Relaxed point defects in Hf5TiC6 (C2/m)

Each is one defect in a periodic cell, named by the atoms that it adds and removes. Nearby atoms may have rearranged, and its site needn't be the most stable one. Unless it was free, the lattice is the bulk crystal's, which may come from another functional.

O in place of one C atom (C35Hf30OTi6), relaxed in r2SCAN:
72
Lattice="3.7534 0 -10.6106 10.3175 -4.8747 -5.3011 -20.635 0 10.6022" pbc="T T T"
C 12.176 -4.863 -14.561
C 8.472 -4.872 -11.949
Hf 6.571 -4.873 -10.616
Hf 9.376 -3.258 -10.605
C 1.902 -3.292 -9.251
C 7.521 -3.275 -9.265
C 4.707 -1.595 -9.267
Ti 8.455 -4.869 -7.964
Ti 2.755 -4.772 -8.045
Hf 5.62 -3.253 -7.958
Hf -0.01 -3.245 -7.951
Hf 2.815 -1.612 -7.957
Ti 0.004 -0.007 -7.948
C 3.732 -3.289 -6.66
C 0.92 -1.593 -6.66
C -1.885 -3.276 -6.65
Hf -0.943 -4.873 -5.301
Hf 4.71 -4.852 -5.276
Hf -3.749 -3.259 -5.313
Hf 1.881 -3.26 -5.31
Hf 7.502 -3.255 -5.308
Hf -6.564 -1.615 -5.303
Hf -0.935 -1.619 -5.308
C 0.013 -3.273 -3.96
C 5.634 -3.284 -3.971
C -8.418 -1.592 -3.952
C -2.814 -1.601 -3.952
C 2.827 -1.602 -3.956
C -0.033 -0.001 -3.959
C -5.618 -3.262 -3.942
C -5.67 -0.005 -3.949
Ti -4.695 -4.874 -2.658
Hf -7.515 -3.276 -2.674
Hf -1.868 -3.251 -2.658
Hf -10.307 -1.624 -2.653
Hf -4.651 -1.628 -2.679
Hf 0.942 -1.626 -2.659
Ti 0.932 -4.87 -2.641
Hf 3.756 -3.247 -2.648
C -12.207 -1.598 -1.359
C -9.331 -0.003 -1.358
C -6.539 -4.865 -1.344
C -0.909 -4.873 -1.349
C -9.375 -3.261 -1.349
C -3.776 -3.264 -1.342
C 1.86 -3.282 -1.347
O -6.547 -1.659 -1.309
C -0.951 -1.602 -1.339
C -3.748 -0.01 -1.335
Hf -5.605 -3.298 0.034
Hf 0.005 -3.245 -0.017
Hf -14.069 -1.618 0
Hf -8.474 -1.623 0.03
Hf -2.817 -1.614 -0.01
Hf -0.002 -0.003 -0.006
C -4.72 -4.871 1.332
C -7.489 -3.258 1.323
C -10.29 -1.602 1.328
C -4.681 -1.607 1.332
C -13.154 0 1.332
C -7.516 -0.011 1.315
Hf -12.195 -1.628 2.648
Hf -6.57 -1.626 2.649
Hf -9.381 -3.252 2.656
C -8.412 -4.87 3.959
C -11.272 -3.276 3.951
C -14.08 -1.604 3.96
C -8.456 -1.601 3.957
Hf -15.941 -1.623 5.303
Hf -18.755 0 5.302
Hf -13.136 -0.007 5.282
Ti -16.881 -0.017 7.966
